Relaxed structures: Ra2ZnSeO6

In Ra2ZnSeO6, every Zn atom was replaced by Mg, Cd or Hg. Each began in the structure of Ra2ZnSeO6, and the atoms and the lattice relaxed within its symmetry.

Ra2ZnSeO6 (Fm-3m), relaxed in AM05+U (VASP):
{"group": "Fm-3m", "cell": {"a": 8.078}, "sites": [["O", "24e", 0, 0, 0.2692], ["Ra", "8c", 0.25, 0.25, 0.25], ["Se", "4b", 0, 0, 0.5], ["Zn", "4a", 0, 0, 0]]}

Ra2ZnSeO6 (Fm-3m), relaxed in HISS+SOC (our DFT code):
{"group": "Fm-3m", "cell": {"a": 8.06}, "sites": [["O", "24e", 0, 0, 0.2753], ["Ra", "8c", 0.25, 0.25, 0.25], ["Se", "4b", 0, 0, 0.5], ["Zn", "4a", 0, 0, 0]]}

Ra2MgSeO6 (Fm-3m), relaxed in PBEsol (our DFT code):
{"group": "Fm-3m", "cell": {"a": 8.084}, "sites": [["Mg", "4a", 0, 0, 0], ["O", "24e", 0, 0, 0.2712], ["Ra", "8c", 0.25, 0.25, 0.25], ["Se", "4b", 0, 0, 0.5]]}

Ra2MgSeO6 (Fm-3m), relaxed in HSE06 (our DFT code):
{"group": "Fm-3m", "cell": {"a": 8.097}, "sites": [["Mg", "4a", 0, 0, 0], ["O", "24e", 0, 0, 0.2742], ["Ra", "8c", 0.25, 0.25, 0.25], ["Se", "4b", 0, 0, 0.5]]}

Ra2CdSeO6 (Fm-3m), relaxed in PBEsol (our DFT code):
{"group": "Fm-3m", "cell": {"a": 8.254}, "sites": [["Cd", "4a", 0, 0, 0], ["O", "24e", 0, 0, 0.2769], ["Ra", "8c", 0.25, 0.25, 0.25], ["Se", "4b", 0, 0, 0.5]]}

Ra2CdSeO6 (Fm-3m), relaxed in HSE06 (our DFT code):
{"group": "Fm-3m", "cell": {"a": 8.274}, "sites": [["Cd", "4a", 0, 0, 0], ["O", "24e", 0, 0, 0.2803], ["Ra", "8c", 0.25, 0.25, 0.25], ["Se", "4b", 0, 0, 0.5]]}

Ra2HgSeO6 (Fm-3m), relaxed in PBEsol (our DFT code):
{"group": "Fm-3m", "cell": {"a": 8.344}, "sites": [["Hg", "4a", 0, 0, 0], ["O", "24e", 0, 0, 0.2788], ["Ra", "8c", 0.25, 0.25, 0.25], ["Se", "4b", 0, 0, 0.5]]}

Ra2HgSeO6 (Fm-3m), relaxed in AM05+U (VASP):
{"group": "Fm-3m", "cell": {"a": 8.377}, "sites": [["Hg", "4a", 0, 0, 0], ["O", "24e", 0, 0, 0.2794], ["Ra", "8c", 0.25, 0.25, 0.25], ["Se", "4b", 0, 0, 0.5]]}

Ra2HgSeO6 (Fm-3m), relaxed in HISS+SOC (our DFT code):
{"group": "Fm-3m", "cell": {"a": 8.292}, "sites": [["Hg", "4a", 0, 0, 0], ["O", "24e", 0, 0, 0.283], ["Ra", "8c", 0.25, 0.25, 0.25], ["Se", "4b", 0, 0, 0.5]]}

Ra2HgSeO6 (Fm-3m), relaxed in HSE06 (our DFT code):
{"group": "Fm-3m", "cell": {"a": 8.349}, "sites": [["Hg", "4a", 0, 0, 0], ["O", "24e", 0, 0, 0.2822], ["Ra", "8c", 0.25, 0.25, 0.25], ["Se", "4b", 0, 0, 0.5]]}

Ra2CdSeO6 (Fm-3m), held on the lattice of Ra2ZnSeO6, relaxed in r2SCAN (our DFT code):
{"group": "Fm-3m", "cell": {"a": 8.131}, "sites": [["Cd", "4a", 0, 0, 0], ["O", "24e", 0, 0, 0.277], ["Ra", "8c", 0.25, 0.25, 0.25], ["Se", "4b", 0, 0, 0.5]]}

Ra2CdSeO6 (Fm-3m), held on the lattice of Ra2ZnSeO6, relaxed in PBEsol (our DFT code):
{"group": "Fm-3m", "cell": {"a": 8.083}, "sites": [["Cd", "4a", 0, 0, 0], ["O", "24e", 0, 0, 0.2752], ["Ra", "8c", 0.25, 0.25, 0.25], ["Se", "4b", 0, 0, 0.5]]}

Ra2CdSeO6 (Fm-3m), held on the lattice of Ra2ZnSeO6, relaxed in HSE06 (our DFT code):
{"group": "Fm-3m", "cell": {"a": 8.105}, "sites": [["Cd", "4a", 0, 0, 0], ["O", "24e", 0, 0, 0.2784], ["Ra", "8c", 0.25, 0.25, 0.25], ["Se", "4b", 0, 0, 0.5]]}
